Relaxed structures: Pbcn FeAl3Si2(100) on P4/nmm LaCuOS(101)

2 cells of FeAl3Si2(100) on 3 of LaCuOS(101), with [001] along [10-1]; the film is strained by −0.4% and −1.1% in the plane and +0.4% along its normal. The learned potential PET-MAD placed the film on the substrate, for up to three pairs of terminations. DFT then relaxed up to 6 Å on each side of the interface, with the rest of the substrate held and the rest of the film rigid, and the same atoms of each slab alone.

The interface (48 Al, 36 Cu, 16 Fe, 36 La, 36 O, 36 S and 32 Si atoms), relaxed in r2SCAN+rVV10:
240
Lattice="0 9.3466 0 -11.8935 0 0 0 0 48" pbc="T T F"
S -11.888 1.304 7.432
S -7.924 1.304 7.432
S -3.959 1.304 7.432
O -7.931 4.824 7.787
O -3.966 4.824 7.787
O -0.002 4.824 7.787
Cu -9.908 0.558 8.207
Cu -5.944 0.558 8.207
Cu -1.979 0.558 8.207
La -9.918 3.729 8.249
La -5.954 3.729 8.249
La -1.989 3.729 8.249
La -7.931 6.772 9.095
La -3.966 6.772 9.095
La -0.002 6.772 9.095
O -9.913 5.675 9.564
O -5.948 5.675 9.564
O -1.984 5.675 9.564
Cu -11.891 1.07 9.792
Cu -7.926 1.07 9.792
Cu -3.962 1.07 9.792
S -9.904 9.019 10.336
S -5.94 9.019 10.336
S -1.975 9.019 10.336
S -11.888 3.103 10.884
S -7.924 3.103 10.884
S -3.959 3.103 10.884
Cu -9.912 1.807 11.427
Cu -5.947 1.807 11.427
Cu -1.983 1.807 11.427
O -7.929 6.44 11.388
O -3.964 6.44 11.388
O 0 6.44 11.388
La -9.913 5.316 11.959
La -5.949 5.316 11.959
La -1.984 5.316 11.959
La -7.929 8.44 12.68
La -3.965 8.44 12.68
La 0 8.44 12.68
Cu -7.929 2.62 13.217
Cu -3.965 2.62 13.217
Cu 0 2.62 13.217
O -9.911 7.294 13.217
O -5.947 7.294 13.217
O -1.982 7.294 13.217
S -9.911 1.4 13.789
S -5.947 1.4 13.789
S -1.982 1.4 13.789
S -7.929 4.682 14.441
S -3.965 4.682 14.441
S 0 4.682 14.441
Cu -9.911 3.461 15.012
Cu -5.947 3.461 15.012
Cu -1.982 3.461 15.012
O -7.929 8.134 15.012
O -3.965 8.134 15.012
O 0 8.134 15.012
La -9.911 6.988 15.55
La -5.947 6.988 15.55
La -1.982 6.988 15.55
La -7.929 0.775 16.271
La -3.965 0.775 16.271
La 0 0.775 16.271
Cu -7.929 4.302 16.808
Cu -3.965 4.302 16.808
Cu 0 4.302 16.808
O -9.911 8.975 16.808
O -5.947 8.975 16.808
O -1.982 8.975 16.808
S -9.911 3.081 17.379
S -5.947 3.081 17.379
S -1.982 3.081 17.379
S -7.929 6.363 18.031
S -3.965 6.363 18.031
S 0 6.363 18.031
O -7.929 0.469 18.603
O -3.965 0.469 18.603
O 0 0.469 18.603
Cu -9.911 5.143 18.603
Cu -5.947 5.143 18.603
Cu -1.982 5.143 18.603
La -9.911 8.669 19.14
La -5.947 8.669 19.14
La -1.982 8.669 19.14
La -7.929 2.457 19.861
La -3.965 2.457 19.861
La 0 2.457 19.861
O -9.911 1.31 20.398
O -5.947 1.31 20.398
O -1.982 1.31 20.398
Cu -7.929 5.983 20.398
Cu -3.965 5.983 20.398
Cu 0 5.983 20.398
S -9.911 4.763 20.969
S -5.947 4.763 20.969
S -1.982 4.763 20.969
S -7.929 8.045 21.621
S -3.965 8.045 21.621
S 0 8.045 21.621
O -7.929 2.151 22.193
O -3.965 2.151 22.193
O 0 2.151 22.193
Cu -9.911 6.824 22.193
Cu -5.947 6.824 22.193
Cu -1.982 6.824 22.193
La -9.911 1.004 22.73
La -5.947 1.004 22.73
La -1.982 1.004 22.73
La -3.976 4.112 23.42
La -11.869 4.103 23.526
La -7.961 4.093 23.533
Cu -3.933 7.686 23.932
O -1.965 3.009 24.033
Cu -11.835 7.644 24.024
Cu -8.041 7.633 23.983
O -9.919 2.957 24.116
O -5.976 2.967 24.061
S -5.984 6.34 24.472
S -1.963 6.388 24.507
S -9.923 6.335 24.61
S -11.861 0.412 25.139
S -7.926 0.401 25.073
S -3.912 0.372 25.145
Cu -6.003 8.488 25.399
Cu -9.909 8.549 25.64
Cu -1.829 8.589 25.698
O -4.019 3.758 25.791
O -11.862 3.788 26.038
O -7.952 3.779 25.998
La -5.954 2.579 26.34
La -2.025 2.667 26.344
La -9.897 2.552 26.47
La -3.998 5.925 26.699
La -7.947 5.826 27.221
La -0.019 5.721 27.293
Cu -3.611 0.203 27.547
S -5.809 8.087 27.629
O -2.193 4.649 27.7
O -5.889 4.664 27.672
S -2.111 7.726 27.81
S -9.788 8.026 27.849
O -9.849 4.557 28.052
Cu -1.148 0.363 28.37
Cu -7.815 9.056 28.566
Si -5.453 5.064 29.294
Al -5.224 0.298 29.356
Al -2.915 4.469 29.371
Si -2.964 1.576 29.535
Si -8.858 1.56 29.58
Al -10.877 9.084 29.677
Al -9.289 4.234 29.757
Al -1.512 7.745 30.14
Si -11.268 6.467 30.287
Al -7.048 3.031 30.506
Al -6.91 7.669 30.483
Al -1.062 3.078 30.614
Fe -6.96 0.721 30.742
Fe -0.993 0.742 30.7
Fe -7.081 5.334 30.734
Fe -1.202 5.41 30.838
Al -10.743 1.799 31.391
Al -4.862 1.813 31.478
Al -3.273 6.287 31.52
Al -9.105 6.426 31.458
Si -8.92 9.154 31.607
Si -3.007 9.249 31.556
Si -11.062 4.471 31.711
Si -5.178 4.385 31.798
Si -5.995 9.165 32.648
Si -0.008 9.207 32.62
Si -8.048 4.45 32.683
Al -7.782 1.793 32.805
Al -1.828 1.777 32.807
Si -2.071 4.444 32.76
Al -6.273 6.471 32.802
Al -0.364 6.56 32.829
Fe -9.884 0.691 33.639
Fe -3.936 0.667 33.603
Al -9.992 7.7 33.63
Al -4.073 7.698 33.642
Al -9.99 3.018 33.665
Al -4.024 3.006 33.684
Fe -10.081 5.358 33.679
Fe -4.136 5.363 33.674
Al -6.261 4.272 34.501
Al -0.31 4.301 34.515
Al -7.77 8.942 34.5
Al -1.833 8.922 34.494
Si -5.964 1.54 34.644
Si -0.02 1.517 34.629
Si -8.056 6.235 34.659
Si -2.126 6.268 34.694
Si -8.927 1.54 35.685
Si -2.98 1.54 35.685
Si -11.029 6.216 35.694
Si -5.082 6.216 35.694
Al -9.222 4.295 35.872
Al -3.276 4.295 35.872
Al -10.733 8.967 35.875
Al -4.786 8.967 35.875
Fe -6.885 0.688 36.669
Fe -0.938 0.688 36.669
Al -7.005 3.015 36.729
Al -1.058 3.015 36.729
Fe -7.125 5.362 36.671
Fe -1.179 5.362 36.671
Al -7.014 7.689 36.724
Al -1.067 7.689 36.724
Al -10.691 1.819 37.55
Al -4.745 1.819 37.55
Al -9.265 6.491 37.559
Al -3.319 6.491 37.559
Si -11.057 4.513 37.669
Si -5.111 4.513 37.669
Si -8.899 9.187 37.676
Si -2.953 9.187 37.676
Si -11.851 9.152 38.646
Si -5.904 9.152 38.646
Si -8.11 4.477 38.651
Si -2.163 4.477 38.651
Al -7.733 1.783 38.974
Al -1.786 1.783 38.974
Al -6.282 6.458 38.969
Al -0.335 6.458 38.969
Fe -9.846 0.646 39.577
Fe -3.9 0.646 39.577
Fe -10.114 5.321 39.576
Fe -4.167 5.321 39.576
Al -9.944 2.98 39.952
Al -3.998 2.98 39.952
Al -10.023 7.652 39.962
Al -4.076 7.652 39.962
Al -6.206 4.316 40.53
Al -0.26 4.316 40.53
Al -7.804 8.975 40.517
Al -1.857 8.975 40.517
Si -11.787 1.189 40.679
Si -5.84 1.189 40.679
Si -8.175 5.868 40.681
Si -2.228 5.868 40.681

The strained slab of Pbcn FeAl3Si2(100) alone (48 Al, 16 Fe and 32 Si atoms), relaxed in r2SCAN+rVV10:
96
Lattice="0 9.3466 0 -11.8935 0 0 0 0 25.6" pbc="T T F"
Si -8.824 0.968 7.243
Si -2.877 0.976 7.244
Si -11.194 5.917 7.247
Si -5.246 5.913 7.247
Al -9.154 4.53 7.258
Al -3.214 4.507 7.274
Al -10.776 8.771 7.473
Al -4.83 8.776 7.473
Al -7.184 7.636 7.933
Al -1.238 7.636 7.934
Al -7.063 2.956 8.011
Al -1.105 2.956 8.009
Fe -6.867 0.612 8.383
Fe -0.92 0.612 8.383
Fe -7.181 5.327 8.373
Fe -1.233 5.326 8.373
Al -10.693 1.779 8.865
Al -4.751 1.782 8.866
Al -9.294 6.442 9.065
Al -3.348 6.441 9.059
Si -5.163 4.449 9.248
Si -11.105 4.45 9.246
Si -8.869 9.091 9.357
Si -2.922 9.093 9.356
Si -8.095 4.506 10.293
Si -2.148 4.507 10.293
Si -11.84 9.205 10.282
Si -5.893 9.204 10.282
Al -7.729 1.79 10.42
Al -1.782 1.791 10.42
Al -6.298 6.478 10.381
Al -0.351 6.477 10.381
Al -10.001 2.991 11.205
Al -4.054 2.992 11.206
Fe -9.84 0.663 11.312
Fe -3.893 0.663 11.312
Fe -10.128 5.33 11.301
Fe -4.181 5.331 11.301
Al -10.018 7.665 11.289
Al -4.069 7.665 11.287
Al -6.278 4.248 12.111
Al -0.331 4.248 12.111
Al -7.742 8.911 12.114
Al -1.795 8.912 12.113
Si -11.885 1.505 12.275
Si -5.938 1.504 12.275
Si -8.087 6.18 12.273
Si -2.14 6.179 12.273
Si -8.936 1.497 13.312
Si -2.989 1.497 13.312
Si -11.038 6.173 13.321
Si -5.092 6.173 13.321
Al -9.232 4.253 13.499
Al -3.285 4.253 13.499
Al -10.742 8.925 13.502
Al -4.795 8.925 13.502
Fe -6.894 0.646 14.296
Fe -0.948 0.646 14.296
Fe -7.135 5.319 14.298
Fe -1.188 5.319 14.298
Al -7.015 2.973 14.356
Al -1.068 2.973 14.356
Al -7.024 7.647 14.351
Al -1.077 7.647 14.351
Al -10.701 1.776 15.177
Al -4.754 1.776 15.177
Al -9.275 6.448 15.186
Al -3.328 6.448 15.186
Si -11.067 4.471 15.296
Si -5.12 4.471 15.296
Si -8.909 9.145 15.303
Si -2.962 9.145 15.303
Si -8.119 4.434 16.278
Si -2.172 4.434 16.278
Si -11.86 9.109 16.273
Si -5.914 9.109 16.273
Al -7.743 1.741 16.601
Al -1.796 1.741 16.601
Al -6.291 6.415 16.596
Al -0.344 6.415 16.596
Fe -9.856 0.603 17.204
Fe -3.909 0.603 17.204
Fe -10.124 5.279 17.203
Fe -4.177 5.279 17.203
Al -9.954 2.937 17.579
Al -4.007 2.937 17.579
Al -10.033 7.609 17.589
Al -4.086 7.609 17.589
Al -7.813 8.933 18.144
Al -1.867 8.933 18.144
Al -6.216 4.273 18.157
Al -0.269 4.273 18.157
Si -11.796 1.147 18.306
Si -5.849 1.147 18.306
Si -8.184 5.825 18.308
Si -2.237 5.825 18.308

The interface (48 Al, 36 Cu, 16 Fe, 36 La, 36 O, 36 S and 32 Si atoms), relaxed in r2SCAN+rVV10:
240
Lattice="0 9.3466 0 -11.8935 0 0 0 0 48" pbc="T T F"
La -11.892 6.984 7.35
La -7.927 6.984 7.35
La -3.963 6.984 7.35
O -9.909 5.944 7.547
O -5.945 5.944 7.547
O -1.98 5.944 7.547
S -9.905 9.231 8.21
S -5.94 9.231 8.21
S -1.976 9.231 8.21
Cu -11.888 1.007 8.325
Cu -7.924 1.007 8.325
Cu -3.959 1.007 8.325
S -11.891 3.155 9.069
S -7.926 3.155 9.069
S -3.962 3.155 9.069
O -11.891 6.518 9.504
O -7.927 6.518 9.504
O -3.962 6.518 9.504
Cu -9.911 1.986 9.724
Cu -5.946 1.986 9.724
Cu -1.982 1.986 9.724
La -9.912 5.305 9.956
La -5.947 5.305 9.956
La -1.982 5.305 9.956
La -7.931 8.467 10.884
La -3.966 8.467 10.884
La -0.002 8.467 10.884
O -9.911 7.282 11.334
O -5.946 7.282 11.334
O -1.982 7.282 11.334
Cu -11.89 2.648 11.387
Cu -7.925 2.648 11.387
Cu -3.961 2.648 11.387
S -9.906 1.373 11.989
S -5.941 1.373 11.989
S -1.977 1.373 11.989
S -7.929 4.682 12.58
S -3.965 4.682 12.58
S 0 4.682 12.58
Cu -9.911 3.461 13.152
Cu -5.947 3.461 13.152
Cu -1.982 3.461 13.152
O -7.929 8.134 13.152
O -3.965 8.134 13.152
O 0 8.134 13.152
La -9.911 6.988 13.688
La -5.947 6.988 13.688
La -1.982 6.988 13.688
La -7.929 0.775 14.41
La -3.965 0.775 14.41
La 0 0.775 14.41
Cu -7.929 4.302 14.947
Cu -3.965 4.302 14.947
Cu 0 4.302 14.947
O -9.911 8.975 14.947
O -5.947 8.975 14.947
O -1.982 8.975 14.947
S -9.911 3.081 15.518
S -5.947 3.081 15.518
S -1.982 3.081 15.518
S -7.929 6.363 16.17
S -3.965 6.363 16.17
S 0 6.363 16.17
O -7.929 0.469 16.742
O -3.965 0.469 16.742
O 0 0.469 16.742
Cu -9.911 5.143 16.742
Cu -5.947 5.143 16.742
Cu -1.982 5.143 16.742
La -9.911 8.669 17.279
La -5.947 8.669 17.279
La -1.982 8.669 17.279
La -7.929 2.457 18
La -3.965 2.457 18
La 0 2.457 18
O -9.911 1.31 18.537
O -5.947 1.31 18.537
O -1.982 1.31 18.537
Cu -7.929 5.983 18.537
Cu -3.965 5.983 18.537
Cu 0 5.983 18.537
S -9.911 4.763 19.108
S -5.947 4.763 19.108
S -1.982 4.763 19.108
S -7.929 8.045 19.76
S -3.965 8.045 19.76
S 0 8.045 19.76
O -7.929 2.151 20.332
O -3.965 2.151 20.332
O 0 2.151 20.332
Cu -9.911 6.824 20.332
Cu -5.947 6.824 20.332
Cu -1.982 6.824 20.332
La -9.911 1.004 20.869
La -5.947 1.004 20.869
La -1.982 1.004 20.869
La -7.929 4.138 21.59
La -3.965 4.138 21.59
La 0 4.138 21.59
O -9.911 2.992 22.127
O -5.947 2.992 22.127
O -1.982 2.992 22.127
Cu -7.929 7.665 22.127
Cu -3.965 7.665 22.127
Cu 0 7.665 22.127
S -9.911 6.444 22.699
S -5.947 6.444 22.699
S -1.982 6.444 22.699
S -7.864 0.379 23.324
S -0.012 0.384 23.278
S -3.933 0.339 23.387
Cu -9.867 8.569 23.709
O -3.975 3.872 23.926
O -0.025 3.883 23.924
Cu -5.943 8.539 23.85
O -7.923 3.875 23.954
Cu -1.889 8.507 24.076
La -9.939 2.644 24.441
La -1.989 2.644 24.398
La -5.956 2.667 24.44
La -0.005 5.819 25.247
La -3.987 5.857 25.19
La -7.945 5.764 25.362
O -2.066 4.697 25.741
Cu -3.944 9.207 25.742
O -9.969 4.615 25.803
O -5.853 4.647 25.834
Cu -0.013 9.232 25.823
S -9.924 8.035 25.979
Cu -7.879 9.159 26.098
S -5.877 8.017 26.409
S -1.953 8.098 26.434
S -7.952 2.044 26.653
S -0.103 2.002 26.682
S -3.993 1.961 26.836
O -7.94 5.127 27.629
O -0.079 5.275 27.692
La -2.016 3.887 27.825
La -9.872 4.01 28.025
La -6.055 4.05 28.048
O -3.995 5.357 28.089
Cu -9.468 8.117 28.111
Cu -1.254 0.38 28.197
Cu -8.017 0.849 28.498
Al -5.422 8.218 28.726
Al -3.686 1.027 28.952
Al -0.296 6.214 29.144
Si -3.766 6.327 29.451
Si -6.043 1.261 29.736
Si -0.054 1.785 29.727
Al -10.068 0.259 29.911
Si -9.894 6.806 29.929
Al -7.758 8.31 30.218
Al -2.139 8.341 30.318
Fe -2.071 1.329 30.692
Al -7.855 3.625 30.806
Al -1.696 3.709 30.821
Fe -7.983 5.975 30.817
Fe -1.943 6.051 30.756
Fe -8.069 1.29 30.907
Al -4.21 2.333 31.298
Al -5.779 6.889 31.335
Al -10.17 2.405 31.511
Si -3.942 5.068 31.581
Al -11.78 7.113 31.58
Si -0.145 0.383 31.764
Si -9.828 5.089 31.817
Si -6.14 0.309 31.852
Si -3.092 0.426 32.615
Si -9.062 0.443 32.749
Si -6.936 5.133 32.718
Si -0.978 5.153 32.758
Al -2.79 7.09 32.776
Al -8.7 7.168 32.787
Al -1.28 2.345 32.944
Al -7.224 2.359 32.966
Al -4.974 3.596 33.597
Al -4.989 8.247 33.641
Fe -5.11 1.255 33.719
Al -10.95 3.614 33.715
Fe -4.891 5.921 33.677
Fe -10.86 5.958 33.726
Al -10.915 8.295 33.74
Fe -11.082 1.287 33.764
Al -1.307 0.153 34.546
Al -8.726 4.871 34.54
Al -2.788 4.866 34.535
Al -7.23 0.146 34.579
Si -9.052 2.125 34.735
Si -3.11 2.103 34.697
Si -6.924 6.806 34.693
Si -0.99 6.822 34.727
Si -6.073 2.108 35.748
Si -0.126 2.108 35.748
Si -9.918 6.779 35.739
Si -3.971 6.779 35.739
Al -10.214 0.188 35.926
Al -4.267 0.188 35.926
Al -11.724 4.859 35.929
Al -5.777 4.859 35.929
Fe -8.117 1.254 36.725
Fe -2.17 1.254 36.725
Fe -7.876 5.927 36.723
Fe -1.929 5.927 36.723
Al -8.005 3.582 36.779
Al -2.058 3.582 36.779
Al -7.996 8.254 36.783
Al -2.05 8.254 36.783
Al -10.257 2.383 37.613
Al -4.31 2.383 37.613
Al -11.683 7.058 37.604
Al -5.736 7.058 37.604
Si -6.102 0.405 37.724
Si -0.155 0.405 37.724
Si -9.89 5.079 37.73
Si -3.944 5.079 37.73
Si -9.101 0.369 38.705
Si -3.154 0.369 38.705
Si -6.895 5.044 38.7
Si -0.948 5.044 38.7
Al -7.273 2.35 39.023
Al -1.326 2.35 39.023
Al -8.724 7.022 39.028
Al -2.777 7.022 39.028
Fe -11.105 1.213 39.631
Fe -5.159 1.213 39.631
Fe -10.838 5.885 39.631
Fe -4.891 5.885 39.631
Al -11.014 3.544 40.016
Al -5.067 3.544 40.016
Al -10.935 8.219 40.007
Al -4.989 8.219 40.007
Al -7.197 0.208 40.584
Al -1.251 0.208 40.584
Al -8.795 4.868 40.571
Al -2.848 4.868 40.571
Si -9.166 1.76 40.735
Si -3.219 1.76 40.735
Si -6.831 6.428 40.733
Si -0.884 6.428 40.733
